Relaxed crystal structures

Mg3InV16O36 (I4), relaxed in r2SCAN+U:
{"group": "I4", "cell": {"a": 11.566, "c": 9.693}, "sites": [["Mg", "2a", 0, 0, 0], ["Mg", "4b", 0, 0.5, 0.1872], ["In", "2a", 0, 0, 0.5135], ["V", "8c", 0.0963, 0.3133, 0.4154], ["V", "8c", 0.097, 0.3127, 0.9162], ["V", "8c", 0.0973, 0.8114, 0.2739], ["V", "8c", 0.097, 0.8111, 0.777], ["O", "8c", 0.048, 0.6532, 0.8255], ["O", "8c", 0.0486, 0.1544, 0.3643], ["O", "8c", 0.0493, 0.1543, 0.8678], ["O", "8c", 0.0488, 0.6541, 0.3238], ["O", "8c", 0.0845, 0.349, 0.0765], ["O", "8c", 0.0842, 0.3491, 0.5757], ["O", "8c", 0.0855, 0.8478, 0.114], ["O", "8c", 0.0868, 0.8461, 0.6129], ["O", "8c", 0.2493, 0.2496, 0.3468]]}

Mg3InV16O36 (P1), relaxed in HSE06:
{"group": "P1", "cell": {"a": 9.546, "b": 9.392, "c": 9.509, "alpha": 76.51, "beta": 62.11, "gamma": 105.77}, "sites": [["In", "1a", 0.4118, 0.2465, 0.8384], ["Mg", "1a", 0.1028, 0.7687, 0.6377], ["Mg", "1a", 0.8988, 0.2337, 0.3676], ["Mg", "1a", 0.6005, 0.7687, 0.1418], ["V", "1a", 0.4122, 0.0373, 0.2458], ["V", "1a", 0.0869, 0.9625, 0.2529], ["V", "1a", 0.5077, 0.8374, 0.5211], ["V", "1a", 0.9983, 0.163, 0.9776], ["V", "1a", 0.7133, 0.4559, 0.1281], ["V", "1a", 0.7906, 0.5408, 0.3716], ["V", "1a", 0.639, 0.6571, 0.8381], ["V", "1a", 0.8676, 0.3503, 0.6701], ["V", "1a", 0.9124, 0.0389, 0.7488], ["V", "1a", 0.5895, 0.9615, 0.7528], ["V", "1a", 0.0049, 0.8374, 0.0215], ["V", "1a", 0.4984, 0.1588, 0.4717], ["V", "1a", 0.2142, 0.4586, 0.6269], ["V", "1a", 0.2919, 0.5494, 0.8715], ["V", "1a", 0.1369, 0.6554, 0.3362], ["V", "1a", 0.3645, 0.3454, 0.1667], ["O", "1a", 0.4872, 0.2483, 0.2629], ["O", "1a", 0.5218, 0.7518, 0.7327], ["O", "1a", 0.4259, -0.013, 0.8837], ["O", "1a", 0.0648, 1.0038, 0.617], ["O", "1a", 0.3796, 0.1812, 0.6458], ["O", "1a", 0.1076, 0.812, 0.8469], ["O", "1a", 0.6285, 0.5192, 0.5511], ["O", "1a", 0.8639, 0.4645, 0.952], ["O", "1a", 0.6493, 0.3138, 0.8054], ["O", "1a", 0.8354, 0.6822, 0.7053], ["O", "1a", 0.1237, 0.0469, 0.0219], ["O", "1a", 0.3839, 0.9533, 0.4708], ["O", "1a", 0.2264, 0.355, 0.8278], ["O", "1a", 0.286, 0.6477, 0.6718], ["O", "1a", 0.427, 0.457, 0.9325], ["O", "1a", 0.0816, 0.5579, 0.5686], ["O", "1a", 0.3169, 0.1446, 0.1353], ["O", "1a", 0.1796, 0.8581, 0.3665], ["O", "1a", -0.0064, 0.2488, 0.7652], ["O", "1a", 0.0135, 0.7518, 0.2372], ["O", "1a", 0.9327, -0.004, 0.3839], ["O", "1a", 0.5654, 1.0017, 0.1162], ["O", "1a", 0.895, 0.1901, 0.1507], ["O", "1a", 0.6143, 0.8128, 0.3467], ["O", "1a", 0.1383, 0.5405, 0.0452], ["O", "1a", 0.3669, 0.471, 0.45], ["O", "1a", 0.1677, 0.3193, 0.2976], ["O", "1a", 0.3345, 0.682, 0.2043], ["O", "1a", 0.6189, 0.0441, 0.5257], ["O", "1a", 0.8814, 0.9555, 0.9769], ["O", "1a", 0.7187, 0.3503, 0.3289], ["O", "1a", 0.7853, 0.6452, 0.171], ["O", "1a", 0.9321, 0.455, 0.4242], ["O", "1a", 0.5728, 0.5478, 0.0745], ["O", "1a", 0.8171, 0.1407, 0.6364], ["O", "1a", 0.6793, 0.8554, 0.8719]]}

CuMg3V16O36 (P1), relaxed in r2SCAN+U:
{"group": "P1", "cell": {"a": 9.454, "b": 9.401, "c": 9.508, "alpha": 76.79, "beta": 61.47, "gamma": 105.55}, "sites": [["Cu", "1a", 0.4333, 0.3148, 0.7939], ["Mg", "1a", 0.1069, 0.7718, 0.636], ["Mg", "1a", 0.893, 0.2228, 0.367], ["Mg", "1a", 0.6062, 0.7756, 0.1347], ["V", "1a", 0.4148, 0.0394, 0.246], ["V", "1a", 0.088, 0.9621, 0.2528], ["V", "1a", 0.5081, 0.8406, 0.5183], ["V", "1a", 0.9942, 0.16, 0.9806], ["V", "1a", 0.7121, 0.4545, 0.1259], ["V", "1a", 0.7927, 0.5474, 0.3658], ["V", "1a", 0.6403, 0.6573, 0.832], ["V", "1a", 0.8561, 0.3434, 0.6668], ["V", "1a", 0.9156, 0.0411, 0.7438], ["V", "1a", 0.5792, 0.9553, 0.759], ["V", "1a", 0.0083, 0.8392, 0.0185], ["V", "1a", 0.4925, 0.1643, 0.4819], ["V", "1a", 0.2081, 0.4557, 0.6282], ["V", "1a", 0.2834, 0.5498, 0.872], ["V", "1a", 0.1385, 0.6541, 0.334], ["V", "1a", 0.3618, 0.3431, 0.1613], ["O", "1a", 0.4823, 0.251, 0.2662], ["O", "1a", 0.5163, 0.7484, 0.7323], ["O", "1a", 0.4068, -0.042, 0.9093], ["O", "1a", 0.0773, 1.0122, 0.6058], ["O", "1a", 0.3943, 0.1939, 0.6604], ["O", "1a", 0.1179, 0.8188, 0.8372], ["O", "1a", 0.6341, 0.5409, 0.544], ["O", "1a", 0.8676, 0.4615, 0.9471], ["O", "1a", 0.651, 0.3203, 0.7903], ["O", "1a", 0.8425, 0.6836, 0.6978], ["O", "1a", 0.1049, 0.0381, 0.0363], ["O", "1a", 0.3834, 0.9581, 0.4728], ["O", "1a", 0.2183, 0.3541, 0.8293], ["O", "1a", 0.2801, 0.6491, 0.6688], ["O", "1a", 0.4251, 0.4535, 0.9258], ["O", "1a", 0.0686, 0.5458, 0.5719], ["O", "1a", 0.3152, 0.1416, 0.1438], ["O", "1a", 0.1823, 0.8537, 0.3674], ["O", "1a", -0.0187, 0.2494, 0.7675], ["O", "1a", 0.0188, 0.7505, 0.2336], ["O", "1a", 0.9271, -0.0067, 0.3905], ["O", "1a", 0.5757, 1.0098, 0.1064], ["O", "1a", 0.8859, 0.1872, 0.1568], ["O", "1a", 0.6164, 0.8162, 0.3401], ["O", "1a", 0.13, 0.5435, 0.0503], ["O", "1a", 0.3639, 0.4605, 0.4525], ["O", "1a", 0.1609, 0.3208, 0.2944], ["O", "1a", 0.3415, 0.6786, 0.2043], ["O", "1a", 0.616, 0.0456, 0.5278], ["O", "1a", 0.8823, 0.9569, 0.9707], ["O", "1a", 0.718, 0.3546, 0.3279], ["O", "1a", 0.7831, 0.647, 0.167], ["O", "1a", 0.926, 0.4507, 0.4289], ["O", "1a", 0.573, 0.5456, 0.0673], ["O", "1a", 0.8158, 0.1435, 0.6358], ["O", "1a", 0.6829, 0.8551, 0.866]]}

Mg3TiV16O36 (P1), relaxed in r2SCAN+U:
{"group": "P1", "cell": {"a": 9.515, "b": 9.472, "c": 9.441, "alpha": 75.98, "beta": 61.04, "gamma": 105.93}, "sites": [["Ti", "1a", 0.4208, 0.2603, 0.8341], ["Mg", "1a", 0.0954, 0.7478, 0.6528], ["Mg", "1a", 0.9051, 0.2576, 0.3462], ["Mg", "1a", 0.5934, 0.7464, 0.1558], ["V", "1a", 0.4159, 0.0377, 0.2404], ["V", "1a", 0.0806, 0.9606, 0.2603], ["V", "1a", 0.5083, 0.8416, 0.522], ["V", "1a", 0.9944, 0.1579, 0.9789], ["V", "1a", 0.7182, 0.4601, 0.1202], ["V", "1a", 0.7753, 0.5354, 0.3835], ["V", "1a", 0.6381, 0.6605, 0.8302], ["V", "1a", 0.859, 0.3418, 0.6776], ["V", "1a", 0.918, 0.0394, 0.7437], ["V", "1a", 0.5849, 0.9649, 0.7571], ["V", "1a", 0.0082, 0.8394, 0.0222], ["V", "1a", 0.4893, 0.1577, 0.4785], ["V", "1a", 0.2216, 0.4615, 0.6188], ["V", "1a", 0.2794, 0.5402, 0.8792], ["V", "1a", 0.1345, 0.6564, 0.3315], ["V", "1a", 0.363, 0.3426, 0.1675], ["O", "1a", 0.4889, 0.2487, 0.2594], ["O", "1a", 0.5082, 0.7518, 0.7415], ["O", "1a", 0.4281, 0.0044, 0.8867], ["O", "1a", 0.0752, 1.0057, 0.6074], ["O", "1a", 0.3704, 0.182, 0.6575], ["O", "1a", 0.1243, 0.8142, 0.845], ["O", "1a", 0.5986, 0.4917, 0.5812], ["O", "1a", 0.8852, 0.4921, 0.9274], ["O", "1a", 0.6372, 0.3177, 0.818], ["O", "1a", 0.8379, 0.6836, 0.6889], ["O", "1a", 0.1218, 0.0471, 0.0251], ["O", "1a", 0.3839, 0.9535, 0.4707], ["O", "1a", 0.2276, 0.3554, 0.8246], ["O", "1a", 0.2782, 0.6445, 0.6735], ["O", "1a", 0.4231, 0.4549, 0.9296], ["O", "1a", 0.0784, 0.5472, 0.5671], ["O", "1a", 0.316, 0.1455, 0.1339], ["O", "1a", 0.1802, 0.8536, 0.3665], ["O", "1a", -0.002, 0.2481, 0.7624], ["O", "1a", 0.004, 0.7494, 0.2438], ["O", "1a", 0.92, -0.0098, 0.3971], ["O", "1a", 0.5763, 1.0068, 0.1049], ["O", "1a", 0.8792, 0.1856, 0.1545], ["O", "1a", 0.6249, 0.8157, 0.346], ["O", "1a", 0.11, 0.5056, 0.0716], ["O", "1a", 0.3897, 0.4972, 0.4245], ["O", "1a", 0.1623, 0.3175, 0.3085], ["O", "1a", 0.3362, 0.6835, 0.1874], ["O", "1a", 0.6158, 0.048, 0.5278], ["O", "1a", 0.8824, 0.9506, 0.9756], ["O", "1a", 0.7182, 0.3535, 0.3268], ["O", "1a", 0.7778, 0.6426, 0.1747], ["O", "1a", 0.9209, 0.4556, 0.4285], ["O", "1a", 0.5755, 0.5481, 0.0687], ["O", "1a", 0.8188, 0.1458, 0.6365], ["O", "1a", 0.6813, 0.8556, 0.8663]]}

PbMg3V16O36 (I4), relaxed in r2SCAN+U:
{"group": "I4", "cell": {"a": 11.652, "c": 9.687}, "sites": [["Pb", "2a", 0, 0, 0], ["Mg", "2a", 0, 0, 0.4699], ["Mg", "4b", 0, 0.5, 0.1603], ["V", "8c", 0.0937, 0.3132, 0.8888], ["V", "8c", 0.0954, 0.3125, 0.3898], ["V", "8c", 0.0979, 0.8111, 0.7464], ["V", "8c", 0.1021, 0.8069, 0.2557], ["O", "8c", 0.0474, 0.1554, 0.336], ["O", "8c", 0.0492, 0.1581, 0.8316], ["O", "8c", 0.0497, 0.6517, 0.301], ["O", "8c", 0.0515, 0.6534, 0.7973], ["O", "8c", 0.0778, 0.3487, 0.5491], ["O", "8c", 0.0799, 0.3476, 0.0492], ["O", "8c", 0.0873, 0.8474, 0.5858], ["O", "8c", 0.1051, 0.8228, 0.0906], ["O", "8c", 0.2485, 0.7513, 0.8264]]}

Mg3SnV16O36 (I4), relaxed in r2SCAN+U:
{"group": "I4", "cell": {"a": 11.635, "c": 9.632}, "sites": [["Mg", "2a", 0, 0, 0], ["Mg", "4b", 0, 0.5, 0.1943], ["Sn", "2a", 0, 0, 0.5238], ["V", "8c", 0.0941, 0.3129, 0.4229], ["V", "8c", 0.0956, 0.312, 0.9225], ["V", "8c", 0.0977, 0.8115, 0.2801], ["V", "8c", 0.1015, 0.807, 0.7851], ["O", "8c", 0.0478, 0.1553, 0.8671], ["O", "8c", 0.0485, 0.1556, 0.3685], ["O", "8c", 0.0496, 0.6515, 0.8338], ["O", "8c", 0.051, 0.6542, 0.3312], ["O", "8c", 0.0783, 0.3476, 0.083], ["O", "8c", 0.0809, 0.3484, 0.584], ["O", "8c", 0.0873, 0.8479, 0.1187], ["O", "8c", 0.1036, 0.8234, 0.6191], ["O", "8c", 0.2483, 0.2487, 0.3576]]}

BiMg3V16O36 (P1), relaxed in r2SCAN+U:
{"group": "P1", "cell": {"a": 9.546, "b": 9.547, "c": 9.592, "alpha": 75.08, "beta": 61.14, "gamma": 105.23}, "sites": [["Bi", "1a", 0.4131, 0.2413, 0.8192], ["Mg", "1a", 0.0913, 0.7488, 0.6574], ["Mg", "1a", 0.903, 0.2455, 0.3514], ["Mg", "1a", 0.5902, 0.7511, 0.1584], ["V", "1a", 0.4136, 0.0312, 0.2438], ["V", "1a", 0.0776, 0.9597, 0.2634], ["V", "1a", 0.5113, 0.844, 0.5252], ["V", "1a", 0.9865, 0.1592, 0.9752], ["V", "1a", 0.7232, 0.4668, 0.1144], ["V", "1a", 0.7858, 0.5389, 0.3699], ["V", "1a", 0.6337, 0.6587, 0.8358], ["V", "1a", 0.8773, 0.3416, 0.6636], ["V", "1a", 0.9191, 0.0334, 0.7417], ["V", "1a", 0.5859, 0.9601, 0.7569], ["V", "1a", 0.0074, 0.8417, 0.0225], ["V", "1a", 0.4954, 0.158, 0.4628], ["V", "1a", 0.2275, 0.4697, 0.6154], ["V", "1a", 0.2762, 0.5395, 0.8835], ["V", "1a", 0.1316, 0.6569, 0.3338], ["V", "1a", 0.3643, 0.3403, 0.1682], ["O", "1a", 0.5008, 0.2525, 0.239], ["O", "1a", 0.5053, 0.7498, 0.747], ["O", "1a", 0.4212, -0.0119, 0.8963], ["O", "1a", 0.0634, 0.9827, 0.6182], ["O", "1a", 0.3517, 0.1828, 0.6468], ["O", "1a", 0.1309, 0.8189, 0.8508], ["O", "1a", 0.6181, 0.5125, 0.5576], ["O", "1a", 0.8984, 0.5179, 0.9196], ["O", "1a", 0.6912, 0.3197, 0.8261], ["O", "1a", 0.8283, 0.679, 0.689], ["O", "1a", 0.1084, 0.0455, 0.0341], ["O", "1a", 0.3859, 0.9506, 0.4671], ["O", "1a", 0.2168, 0.3579, 0.8293], ["O", "1a", 0.2805, 0.6464, 0.6751], ["O", "1a", 0.4218, 0.4592, 0.9355], ["O", "1a", 0.081, 0.5483, 0.5663], ["O", "1a", 0.3101, 0.1382, 0.1446], ["O", "1a", 0.1756, 0.8511, 0.3693], ["O", "1a", 0.0054, 0.2511, 0.7472], ["O", "1a", 0.0062, 0.7502, 0.2411], ["O", "1a", 0.9291, 0.0059, 0.3878], ["O", "1a", 0.5604, 0.9821, 0.1201], ["O", "1a", 0.8647, 0.1833, 0.1467], ["O", "1a", 0.6341, 0.8225, 0.3519], ["O", "1a", 0.105, 0.4946, 0.0771], ["O", "1a", 0.3997, 0.5213, 0.4189], ["O", "1a", 0.1657, 0.3137, 0.3167], ["O", "1a", 0.3272, 0.6796, 0.1889], ["O", "1a", 0.622, 0.0464, 0.5314], ["O", "1a", 0.8821, 0.9543, 0.9716], ["O", "1a", 0.7238, 0.3587, 0.3189], ["O", "1a", 0.7809, 0.6469, 0.1703], ["O", "1a", 0.9224, 0.4502, 0.4323], ["O", "1a", 0.5727, 0.5472, 0.0724], ["O", "1a", 0.8201, 0.1425, 0.6371], ["O", "1a", 0.6825, 0.8543, 0.8664]]}

Mg3ZnV16O36 (P1), relaxed in r2SCAN+U:
{"group": "P1", "cell": {"a": 9.463, "b": 9.372, "c": 9.493, "alpha": 76.69, "beta": 61.47, "gamma": 105.57}, "sites": [["Zn", "1a", 0.3982, 0.2297, 0.8609], ["Mg", "1a", 0.1057, 0.7659, 0.6396], ["Mg", "1a", 0.8947, 0.2345, 0.3607], ["Mg", "1a", 0.6057, 0.7672, 0.1385], ["V", "1a", 0.4167, 0.0395, 0.245], ["V", "1a", 0.0834, 0.9612, 0.2573], ["V", "1a", 0.5093, 0.8392, 0.5199], ["V", "1a", 0.9903, 0.1615, 0.9813], ["V", "1a", 0.7137, 0.4562, 0.1275], ["V", "1a", 0.7867, 0.546, 0.3724], ["V", "1a", 0.6385, 0.6539, 0.8337], ["V", "1a", 0.8604, 0.3453, 0.6659], ["V", "1a", 0.9159, 0.0394, 0.7434], ["V", "1a", 0.5847, 0.9598, 0.7563], ["V", "1a", 0.0099, 0.8404, 0.0187], ["V", "1a", 0.4903, 0.1618, 0.4832], ["V", "1a", 0.2132, 0.456, 0.6266], ["V", "1a", 0.286, 0.5446, 0.8724], ["V", "1a", 0.1387, 0.6555, 0.3339], ["V", "1a", 0.3615, 0.3448, 0.1661], ["O", "1a", 0.4842, 0.2499, 0.2655], ["O", "1a", 0.5169, 0.75, 0.7352], ["O", "1a", 0.4215, -0.0149, 0.8968], ["O", "1a", 0.0778, 1.0098, 0.6069], ["O", "1a", 0.3851, 0.1872, 0.6629], ["O", "1a", 0.12, 0.8163, 0.8403], ["O", "1a", 0.6331, 0.5415, 0.5499], ["O", "1a", 0.8697, 0.4658, 0.9472], ["O", "1a", 0.6556, 0.316, 0.8008], ["O", "1a", 0.8416, 0.6815, 0.6989], ["O", "1a", 0.1163, 0.046, 0.0296], ["O", "1a", 0.3842, 0.9558, 0.4724], ["O", "1a", 0.2141, 0.3539, 0.8304], ["O", "1a", 0.2813, 0.6485, 0.6698], ["O", "1a", 0.4252, 0.4511, 0.9294], ["O", "1a", 0.0731, 0.5479, 0.5709], ["O", "1a", 0.3182, 0.1433, 0.135], ["O", "1a", 0.1815, 0.8562, 0.3673], ["O", "1a", -0.0173, 0.2496, 0.7644], ["O", "1a", 0.0169, 0.7518, 0.235], ["O", "1a", 0.9231, -0.0076, 0.3938], ["O", "1a", 0.5762, 1.0081, 0.1076], ["O", "1a", 0.88, 0.185, 0.16], ["O", "1a", 0.6185, 0.8165, 0.3404], ["O", "1a", 0.1293, 0.5335, 0.0533], ["O", "1a", 0.3706, 0.465, 0.4474], ["O", "1a", 0.1591, 0.3184, 0.301], ["O", "1a", 0.3413, 0.6821, 0.1994], ["O", "1a", 0.6156, 0.0456, 0.5295], ["O", "1a", 0.8842, 0.956, 0.9706], ["O", "1a", 0.7163, 0.3527, 0.3313], ["O", "1a", 0.7834, 0.6489, 0.1688], ["O", "1a", 0.926, 0.4525, 0.4291], ["O", "1a", 0.5735, 0.5476, 0.0708], ["O", "1a", 0.8183, 0.145, 0.6333], ["O", "1a", 0.6824, 0.8548, 0.8663]]}

Mg3CoV16O36 (I4), relaxed in r2SCAN+U:
{"group": "I4", "cell": {"a": 11.545, "c": 9.66}, "sites": [["Mg", "2a", 0, 0, 0], ["Mg", "4b", 0, 0.5, 0.1806], ["Co", "2a", 0, 0, 0.5154], ["V", "8c", 0.0961, 0.8125, 0.2697], ["V", "8c", 0.0963, 0.8128, 0.7702], ["V", "8c", 0.097, 0.3131, 0.4094], ["V", "8c", 0.0968, 0.3127, 0.9099], ["O", "8c", 0.0485, 0.6537, 0.3184], ["O", "8c", 0.0483, 0.6545, 0.8179], ["O", "8c", 0.0488, 0.1539, 0.862], ["O", "8c", 0.0497, 0.1556, 0.36], ["O", "8c", 0.0835, 0.8511, 0.6094], ["O", "8c", 0.0844, 0.8484, 0.1088], ["O", "8c", 0.0847, 0.3488, 0.5706], ["O", "8c", 0.0856, 0.3487, 0.0708], ["O", "8c", 0.2495, 0.2498, 0.8396]]}

Mg3CrV16O36 (P1), relaxed in r2SCAN+U:
{"group": "P1", "cell": {"a": 9.471, "b": 9.425, "c": 9.521, "alpha": 76.45, "beta": 61.58, "gamma": 105.68}, "sites": [["Cr", "1a", 0.4285, 0.3048, 0.8028], ["Mg", "1a", 0.1054, 0.7698, 0.6387], ["Mg", "1a", 0.8944, 0.2256, 0.3645], ["Mg", "1a", 0.6048, 0.7719, 0.1379], ["V", "1a", 0.4162, 0.0391, 0.2449], ["V", "1a", 0.0867, 0.9623, 0.253], ["V", "1a", 0.5085, 0.84, 0.5191], ["V", "1a", 0.9902, 0.1594, 0.9821], ["V", "1a", 0.713, 0.4554, 0.1257], ["V", "1a", 0.7888, 0.5452, 0.3691], ["V", "1a", 0.6397, 0.6574, 0.8334], ["V", "1a", 0.8585, 0.3434, 0.6656], ["V", "1a", 0.9165, 0.0403, 0.7439], ["V", "1a", 0.5808, 0.9558, 0.7587], ["V", "1a", 0.0077, 0.8393, 0.0196], ["V", "1a", 0.4933, 0.1614, 0.4808], ["V", "1a", 0.2104, 0.4574, 0.6264], ["V", "1a", 0.2822, 0.5492, 0.8748], ["V", "1a", 0.1384, 0.6561, 0.3339], ["V", "1a", 0.3599, 0.3421, 0.1675], ["O", "1a", 0.4838, 0.2494, 0.2665], ["O", "1a", 0.5158, 0.7486, 0.7337], ["O", "1a", 0.4104, -0.0373, 0.9062], ["O", "1a", 0.0772, 1.011, 0.6067], ["O", "1a", 0.3918, 0.1903, 0.659], ["O", "1a", 0.1173, 0.8184, 0.8392], ["O", "1a", 0.6244, 0.5261, 0.5546], ["O", "1a", 0.8688, 0.4647, 0.9462], ["O", "1a", 0.6518, 0.3165, 0.793], ["O", "1a", 0.8409, 0.6824, 0.6988], ["O", "1a", 0.108, 0.0404, 0.0329], ["O", "1a", 0.3835, 0.9558, 0.4724], ["O", "1a", 0.2196, 0.3561, 0.8282], ["O", "1a", 0.2791, 0.6484, 0.6713], ["O", "1a", 0.4247, 0.4539, 0.9283], ["O", "1a", 0.0695, 0.5465, 0.572], ["O", "1a", 0.3166, 0.1421, 0.1424], ["O", "1a", 0.182, 0.8551, 0.3668], ["O", "1a", -0.0163, 0.2499, 0.7652], ["O", "1a", 0.0162, 0.7507, 0.2351], ["O", "1a", 0.9267, -0.0072, 0.3907], ["O", "1a", 0.576, 1.0083, 0.107], ["O", "1a", 0.883, 0.1862, 0.1582], ["O", "1a", 0.6171, 0.8138, 0.343], ["O", "1a", 0.1274, 0.5397, 0.054], ["O", "1a", 0.3669, 0.4652, 0.4493], ["O", "1a", 0.1586, 0.3191, 0.2995], ["O", "1a", 0.3404, 0.6799, 0.2033], ["O", "1a", 0.6178, 0.0453, 0.5272], ["O", "1a", 0.8813, 0.9556, 0.9722], ["O", "1a", 0.7183, 0.3537, 0.3277], ["O", "1a", 0.7812, 0.6463, 0.1689], ["O", "1a", 0.9261, 0.4525, 0.4289], ["O", "1a", 0.5719, 0.5454, 0.0695], ["O", "1a", 0.8178, 0.1437, 0.6351], ["O", "1a", 0.683, 0.8549, 0.8666]]}
